Relaxed structures from a DFT study of interstitial Cu at the Lomer edge dislocation in Si (Fd-3m)

They can include metastable forms and reference structures, such as a clean host or a free molecule. Learned potentials proposed many of the starting structures, and made any amorphous part.

The defect in the dipole's cell (CuSi560, charge +1), relaxed in r2SCAN:
561
Lattice="19.118 -19.3038 -1.9265 19.1181 19.3038 1.9234 0 0 15.3992" pbc="T T T"
Si 19.207 -17.247 -0.002
Si 21.222 -15.864 -0.003
Si 17.398 -15.839 -0.003
Si 15.892 -11.683 -0.001
Si 19.627 -11.74 -0.002
Si 23.468 -11.731 -0.003
Si 12.126 -11.559 -0.002
Si 25.448 -10.367 -0.004
Si 10.194 -10.295 -0.001
Si 14.049 -10.296 -0.002
Si 17.781 -10.321 -0.002
Si 21.549 -10.345 -0.003
Si 8.275 -6.475 -0.001
Si 12.112 -6.475 -0.002
Si 15.82 -6.313 -0.002
Si 19.52 -6.196 -0.003
Si 23.383 -6.168 -0.004
Si 27.337 -6.03 0.005
Si 31.286 -6.031 0.001
Si 10.194 -5.239 -0.001
Si 6.494 -5.024 -0.001
Si 13.894 -5.025 -0.002
Si 17.569 -4.816 -0.003
Si 21.381 -4.806 -0.004
Si 25.272 -4.738 -0.008
Si 33.354 -4.741 -0.007
Si 29.305 -4.576 -0.02
Si 9.003 -1.245 -0.002
Si 11.383 -1.246 -0.001
Si 5.417 -0.764 -0.001
Si 14.967 -0.764 -0.002
Si 1.551 -0.708 -0.001
Si 18.834 -0.707 -0.003
Si 22.702 -0.662 -0.008
Si 35.92 -0.665 -0.006
Si 26.657 -0.513 -0.024
Si 31.983 -0.539 -0.011
Si 18.865 -18.589 1.923
Si 17.582 -14.485 1.923
Si 21.398 -14.494 1.923
Si 19.533 -13.106 1.923
Si 23.397 -13.133 1.922
Si 15.827 -12.995 1.924
Si 10.194 -9.015 1.924
Si 14.047 -9.012 1.923
Si 17.779 -8.986 1.923
Si 21.545 -8.956 1.922
Si 25.445 -8.934 1.922
Si 29.317 -8.927 1.923
Si 8.264 -7.749 1.924
Si 12.125 -7.749 1.924
Si 15.89 -7.625 1.923
Si 19.621 -7.563 1.922
Si 23.463 -7.571 1.92
Si 27.375 -7.487 1.921
Si 10.193 -3.994 1.924
Si 6.587 -3.724 1.924
Si 13.798 -3.725 1.923
Si 17.371 -3.461 1.922
Si 21.182 -3.439 1.922
Si 25.089 -3.353 1.923
Si 33.523 -3.354 1.92
Si 29.479 -3.159 1.927
Si 8.506 -2.478 1.923
Si 11.879 -2.478 1.924
Si 4.996 -2.097 1.924
Si 15.388 -2.097 1.923
Si 19.174 -2.049 1.923
Si 23.008 -2.012 1.919
Si 35.605 -2.017 1.921
Si 31.657 -1.891 1.922
Si 26.895 -1.833 1.934
Si 7.941 1.897 1.924
Si 12.442 1.897 1.923
Si 3.944 2.023 1.924
Si 16.439 2.024 1.922
Si 20.291 2.062 1.92
Si 24.071 2.131 1.902
Si 34.531 2.104 1.919
Si 27.618 2.486 1.92
Si 30.998 2.469 1.929
Si 10.191 3.114 1.923
Si 6.047 3.346 1.924
Si 14.335 3.345 1.923
Si 18.277 3.443 1.922
Si 22.089 3.483 1.917
Si 25.693 3.728 1.923
Si 32.922 3.716 1.926
Si 29.315 3.991 1.925
Si 8.257 7.487 1.924
Si 12.131 7.485 1.923
Si 16.04 7.569 1.922
Si 19.878 7.567 1.922
Si 23.613 7.625 1.921
Si 27.381 7.745 1.922
Si 10.195 8.93 1.923
Si 14.062 8.931 1.919
Si 17.956 8.958 1.922
Si 21.724 8.986 1.922
Si 25.458 9.009 1.922
Si 23.686 12.991 1.922
Si 16.124 13.133 1.922
Si 19.985 13.108 1.923
Si 18.124 14.498 1.922
Si 21.936 14.487 1.923
Si 19.206 -17.247 3.849
Si 21.222 -15.864 3.848
Si 17.398 -15.839 3.849
Si 15.892 -11.683 3.848
Si 19.627 -11.74 3.848
Si 23.468 -11.731 3.847
Si 12.126 -11.559 3.849
Si 25.448 -10.368 3.847
Si 10.194 -10.295 3.849
Si 14.049 -10.296 3.849
Si 17.781 -10.321 3.848
Si 21.549 -10.346 3.847
Si 8.276 -6.475 3.849
Si 12.113 -6.475 3.849
Si 15.82 -6.314 3.848
Si 19.52 -6.197 3.848
Si 23.385 -6.174 3.847
Si 31.355 -6.084 3.849
Si 27.351 -6.043 3.847
Si 10.194 -5.239 3.849
Si 6.496 -5.024 3.849
Si 13.894 -5.025 3.849
Si 17.569 -4.816 3.848
Si 21.382 -4.806 3.847
Si 25.275 -4.743 3.847
Si 29.388 -4.664 3.846
Si 33.383 -4.744 3.848
Cu 28.29 -2.34 3.85
Si 9.002 -1.245 3.849
Si 11.382 -1.246 3.849
Si 5.418 -0.764 3.849
Si 14.962 -0.765 3.848
Si 1.554 -0.709 3.85
Si 18.821 -0.707 3.848
Si 22.67 -0.665 3.847
Si 35.925 -0.664 3.847
Si 31.997 -0.537 3.848
Si 26.528 -0.445 3.848
Si 7.549 0.547 3.849
Si 12.832 0.547 3.849
Si 3.612 0.671 3.85
Si 16.765 0.672 3.848
Si 20.621 0.72 3.848
Si 24.414 0.833 3.848
Si 34.121 0.775 3.847
Si 30.497 1.222 3.848
Si 28.103 1.251 3.847
Si 10.193 4.575 3.849
Si 6.171 4.744 3.849
Si 14.214 4.742 3.849
Si 18.105 4.811 3.848
Si 21.917 4.829 3.848
Si 25.603 5.028 3.848
Si 33.017 5.021 3.847
Si 29.313 5.239 3.848
Si 8.232 6.039 3.848
Si 12.154 6.038 3.848
Si 16.105 6.17 3.848
Si 19.966 6.204 3.848
Si 23.675 6.315 3.847
Si 27.391 6.471 3.848
Si 31.235 6.471 3.847
Si 17.964 10.346 3.847
Si 21.729 10.319 3.848
Si 25.46 10.291 3.848
Si 14.073 10.36 3.844
Si 16.048 11.731 3.846
Si 19.886 11.742 3.848
Si 23.618 11.68 3.847
Si 12.148 11.805 3.838
Si 22.132 15.842 3.848
Si 18.318 15.865 3.848
Si 20.327 17.252 3.848
Si 18.862 -18.59 5.775
Si 17.582 -14.484 5.774
Si 21.398 -14.494 5.773
Si 19.533 -13.106 5.773
Si 23.398 -13.133 5.773
Si 15.825 -12.997 5.772
Si 10.194 -9.015 5.774
Si 14.048 -9.013 5.774
Si 17.778 -8.986 5.773
Si 21.545 -8.956 5.773
Si 25.445 -8.934 5.772
Si 29.317 -8.927 5.772
Si 8.264 -7.749 5.774
Si 12.124 -7.749 5.774
Si 15.89 -7.625 5.774
Si 19.621 -7.563 5.773
Si 23.463 -7.571 5.774
Si 27.376 -7.487 5.774
Si 10.193 -3.994 5.774
Si 6.587 -3.724 5.774
Si 13.798 -3.726 5.774
Si 17.371 -3.461 5.773
Si 21.18 -3.44 5.773
Si 25.085 -3.353 5.77
Si 33.525 -3.355 5.776
Si 29.485 -3.159 5.765
Si 8.506 -2.477 5.774
Si 11.879 -2.478 5.774
Si 4.996 -2.097 5.775
Si 15.388 -2.097 5.773
Si 19.173 -2.049 5.773
Si 23.005 -2.012 5.776
Si 35.606 -2.017 5.773
Si 31.66 -1.892 5.774
Si 26.89 -1.833 5.762
Si 7.941 1.897 5.774
Si 12.442 1.897 5.774
Si 3.943 2.023 5.775
Si 16.439 2.024 5.774
Si 20.291 2.062 5.776
Si 24.07 2.131 5.793
Si 34.531 2.104 5.774
Si 27.617 2.486 5.773
Si 30.998 2.469 5.767
Si 10.191 3.114 5.774
Si 6.047 3.346 5.774
Si 14.336 3.345 5.774
Si 18.277 3.442 5.774
Si 22.089 3.484 5.78
Si 25.693 3.727 5.772
Si 32.922 3.716 5.769
Si 29.314 3.991 5.77
Si 8.257 7.486 5.774
Si 12.132 7.484 5.774
Si 16.04 7.57 5.774
Si 19.878 7.567 5.775
Si 23.613 7.625 5.774
Si 27.381 7.745 5.773
Si 10.196 8.927 5.774
Si 14.061 8.932 5.774
Si 17.956 8.958 5.774
Si 21.724 8.986 5.773
Si 25.458 9.009 5.773
Si 23.689 12.99 5.773
Si 16.143 13.126 5.774
Si 19.993 13.106 5.774
Si 18.134 14.497 5.774
Si 21.941 14.487 5.773
Si 19.207 -17.247 7.699
Si 21.222 -15.864 7.698
Si 17.398 -15.84 7.699
Si 15.891 -11.684 7.698
Si 19.627 -11.74 7.698
Si 23.468 -11.73 7.697
Si 12.126 -11.561 7.698
Si 25.449 -10.366 7.698
Si 10.195 -10.295 7.699
Si 14.049 -10.297 7.698
Si 17.78 -10.322 7.698
Si 21.549 -10.345 7.698
Si 8.275 -6.475 7.699
Si 12.113 -6.475 7.699
Si 15.82 -6.313 7.699
Si 19.52 -6.197 7.698
Si 23.383 -6.168 7.698
Si 27.337 -6.03 7.689
Si 31.288 -6.032 7.695
Si 10.194 -5.239 7.699
Si 6.494 -5.024 7.699
Si 13.894 -5.025 7.699
Si 17.569 -4.816 7.698
Si 21.381 -4.806 7.699
Si 25.271 -4.737 7.701
Si 33.355 -4.742 7.703
Si 29.307 -4.577 7.713
Si 9.003 -1.245 7.699
Si 11.383 -1.245 7.699
Si 5.417 -0.764 7.7
Si 14.967 -0.764 7.699
Si 1.551 -0.708 7.7
Si 18.834 -0.707 7.7
Si 22.701 -0.662 7.703
Si 35.92 -0.664 7.7
Si 26.656 -0.512 7.719
Si 31.984 -0.539 7.706
Si 7.549 0.547 7.699
Si 12.835 0.547 7.699
Si 3.612 0.67 7.7
Si 16.772 0.671 7.699
Si 20.64 0.718 7.699
Si 24.505 0.776 7.701
Si 34.115 0.771 7.699
Si 30.512 1.239 7.696
Si 28.13 1.255 7.694
Si 10.193 4.575 7.699
Si 6.171 4.744 7.699
Si 14.214 4.742 7.7
Si 18.106 4.811 7.7
Si 21.916 4.83 7.706
Si 25.606 5.026 7.699
Si 33.015 5.018 7.695
Si 29.313 5.235 7.697
Si 8.232 6.039 7.699
Si 12.154 6.038 7.7
Si 16.106 6.169 7.7
Si 19.966 6.204 7.702
Si 23.677 6.313 7.699
Si 27.392 6.469 7.697
Si 31.234 6.469 7.696
Si 17.965 10.345 7.701
Si 21.729 10.319 7.699
Si 25.46 10.291 7.698
Si 14.074 10.359 7.705
Si 16.049 11.731 7.702
Si 19.887 11.741 7.699
Si 23.618 11.68 7.698
Si 12.149 11.803 7.711
Si 22.132 15.842 7.699
Si 18.318 15.865 7.7
Si 20.327 17.252 7.699
Si 18.858 -18.591 9.623
Si 17.583 -14.484 9.623
Si 21.398 -14.493 9.623
Si 19.534 -13.106 9.623
Si 23.398 -13.132 9.622
Si 15.827 -12.995 9.623
Si 10.194 -9.015 9.624
Si 14.047 -9.013 9.624
Si 17.778 -8.987 9.623
Si 21.546 -8.955 9.623
Si 25.446 -8.928 9.621
Si 29.312 -8.919 9.621
Si 8.264 -7.749 9.624
Si 12.125 -7.749 9.624
Si 15.89 -7.625 9.624
Si 19.621 -7.563 9.623
Si 23.463 -7.568 9.623
Si 27.374 -7.475 9.621
Si 10.193 -3.993 9.624
Si 6.586 -3.723 9.624
Si 13.801 -3.724 9.624
Si 17.38 -3.46 9.623
Si 21.203 -3.435 9.623
Si 25.151 -3.336 9.622
Si 33.476 -3.341 9.625
Si 29.317 -3.095 9.624
Si 8.506 -2.478 9.624
Si 11.881 -2.478 9.624
Si 4.992 -2.097 9.625
Si 15.394 -2.097 9.623
Si 19.187 -2.051 9.623
Si 23.042 -2.018 9.624
Si 35.581 -2.019 9.623
Si 27.049 -1.894 9.623
Si 31.581 -1.894 9.624
Si 7.941 1.897 9.624
Si 12.444 1.897 9.624
Si 3.943 2.024 9.625
Si 16.442 2.024 9.624
Si 20.297 2.059 9.625
Si 24.094 2.107 9.627
Si 34.53 2.103 9.624
Si 27.623 2.479 9.624
Si 31.005 2.474 9.622
Si 10.192 3.114 9.624
Si 6.047 3.346 9.624
Si 14.337 3.345 9.624
Si 18.281 3.441 9.624
Si 22.106 3.467 9.624
Si 25.699 3.722 9.622
Si 32.927 3.719 9.621
Si 29.316 3.989 9.622
Si 8.257 7.487 9.624
Si 12.132 7.485 9.625
Si 16.04 7.569 9.627
Si 19.878 7.568 9.626
Si 23.614 7.624 9.624
Si 27.382 7.743 9.623
Si 10.195 8.929 9.625
Si 14.062 8.93 9.629
Si 17.956 8.958 9.627
Si 21.725 8.985 9.624
Si 25.46 9.008 9.623
Si 23.686 12.991 9.623
Si 16.125 13.133 9.627
Si 19.986 13.108 9.624
Si 18.124 14.498 9.625
Si 21.936 14.487 9.624
Si 19.207 -17.247 11.547
Si 21.222 -15.864 11.547
Si 17.398 -15.84 11.547
Si 15.891 -11.684 11.549
Si 19.627 -11.74 11.547
Si 23.469 -11.728 11.547
Si 12.126 -11.561 11.548
Si 25.449 -10.362 11.547
Si 10.195 -10.295 11.548
Si 14.049 -10.297 11.548
Si 17.78 -10.322 11.548
Si 21.549 -10.345 11.547
Si 8.275 -6.474 11.549
Si 12.113 -6.475 11.548
Si 15.821 -6.313 11.548
Si 19.523 -6.195 11.547
Si 23.389 -6.163 11.547
Si 27.347 -6.026 11.546
Si 31.28 -6.029 11.547
Si 10.194 -5.239 11.549
Si 6.493 -5.024 11.549
Si 13.895 -5.025 11.548
Si 17.571 -4.816 11.547
Si 21.386 -4.806 11.547
Si 25.281 -4.736 11.546
Si 33.345 -4.74 11.548
Si 29.314 -4.569 11.545
Si 9.003 -1.245 11.548
Si 11.383 -1.246 11.549
Si 5.416 -0.765 11.549
Si 14.969 -0.764 11.548
Si 1.548 -0.709 11.549
Si 18.838 -0.708 11.548
Si 22.71 -0.663 11.547
Si 35.914 -0.665 11.547
Si 26.656 -0.537 11.547
Si 31.97 -0.542 11.547
Si 7.548 0.547 11.549
Si 12.836 0.546 11.549
Si 3.61 0.67 11.549
Si 16.775 0.67 11.548
Si 20.646 0.714 11.547
Si 24.518 0.769 11.547
Si 34.106 0.768 11.546
Si 28.123 1.243 11.546
Si 30.506 1.241 11.547
Si 10.193 4.576 11.549
Si 6.171 4.744 11.549
Si 14.214 4.743 11.549
Si 18.107 4.81 11.549
Si 21.923 4.822 11.548
Si 25.607 5.023 11.547
Si 33.018 5.02 11.547
Si 29.315 5.234 11.547
Si 8.232 6.04 11.549
Si 12.153 6.039 11.55
Si 19.971 6.199 11.549
Si 23.679 6.311 11.548
Si 27.393 6.468 11.547
Si 31.235 6.469 11.547
Si 17.96 10.349 11.55
Si 21.728 10.321 11.548
Si 25.46 10.291 11.548
Si 14.062 10.373 11.548
Si 19.884 11.742 11.549
Si 23.617 11.68 11.548
Si 22.125 15.843 11.548
Si 18.302 15.868 11.549
Si 20.318 17.252 11.548
Si 16.107 6.169 11.551
Si 16.044 11.734 11.551
Si 12.133 11.825 11.55
Si 18.862 -18.59 13.472
Si 17.582 -14.485 13.472
Si 21.398 -14.494 13.472
Si 19.533 -13.106 13.472
Si 23.398 -13.132 13.471
Si 15.825 -12.997 13.475
Si 10.194 -9.015 13.473
Si 14.048 -9.013 13.473
Si 17.779 -8.986 13.473
Si 21.546 -8.955 13.471
Si 25.446 -8.928 13.473
Si 29.313 -8.919 13.474
Si 8.264 -7.749 13.473
Si 12.124 -7.749 13.473
Si 15.89 -7.625 13.473
Si 19.621 -7.563 13.472
Si 23.463 -7.567 13.47
Si 27.375 -7.475 13.471
Si 10.193 -3.993 13.473
Si 6.585 -3.723 13.474
Si 13.801 -3.724 13.473
Si 17.38 -3.46 13.472
Si 21.204 -3.435 13.471
Si 25.151 -3.336 13.47
Si 33.475 -3.341 13.47
Si 29.316 -3.096 13.467
Si 8.506 -2.478 13.473
Si 11.881 -2.478 13.473
Si 4.992 -2.098 13.474
Si 15.394 -2.097 13.472
Si 19.187 -2.051 13.472
Si 23.042 -2.018 13.47
Si 35.581 -2.019 13.47
Si 27.05 -1.894 13.47
Si 31.58 -1.894 13.47
Si 7.941 1.897 13.473
Si 12.443 1.897 13.473
Si 3.943 2.024 13.474
Si 16.442 2.023 13.472
Si 20.298 2.059 13.471
Si 24.094 2.107 13.468
Si 34.53 2.103 13.469
Si 27.622 2.479 13.468
Si 31.005 2.474 13.473
Si 10.192 3.114 13.473
Si 6.047 3.346 13.473
Si 14.337 3.344 13.473
Si 18.282 3.439 13.472
Si 22.106 3.467 13.472
Si 25.699 3.722 13.473
Si 32.927 3.719 13.472
Si 29.316 3.989 13.473
Si 8.257 7.489 13.473
Si 12.129 7.489 13.473
Si 16.036 7.574 13.473
Si 19.877 7.568 13.471
Si 23.614 7.624 13.471
Si 27.382 7.743 13.472
Si 10.193 8.934 13.474
Si 14.056 8.939 13.474
Si 17.955 8.959 13.473
Si 21.725 8.985 13.472
Si 25.459 9.008 13.472
Si 23.685 12.992 13.472
Si 16.119 13.137 13.474
Si 19.983 13.109 13.473
Si 18.12 14.498 13.473
Si 21.934 14.487 13.473
Si 7.549 0.547 15.398
Si 12.835 0.547 15.398
Si 3.611 0.67 15.398
Si 16.773 0.67 15.397
Si 20.64 0.717 15.396
Si 24.506 0.776 15.394
Si 34.114 0.771 15.394
Si 30.511 1.24 15.4
Si 28.13 1.256 15.398
Si 10.192 4.576 15.398
Si 6.171 4.744 15.398
Si 14.214 4.743 15.397
Si 18.106 4.811 15.396
Si 21.916 4.83 15.39
Si 25.606 5.026 15.395
Si 33.015 5.018 15.399
Si 29.313 5.235 15.397
Si 8.232 6.04 15.398
Si 12.153 6.039 15.397
Si 16.106 6.169 15.396
Si 19.966 6.204 15.394
Si 23.677 6.313 15.396
Si 27.392 6.47 15.397
Si 31.234 6.469 15.397
Si 17.961 10.348 15.397
Si 21.727 10.32 15.397
Si 25.459 10.292 15.397
Si 14.062 10.373 15.399
Si 16.044 11.733 15.397
Si 19.884 11.742 15.397
Si 23.617 11.68 15.397
Si 12.133 11.825 15.398
Si 22.125 15.843 15.398
Si 18.302 15.868 15.398
Si 20.318 17.252 15.397
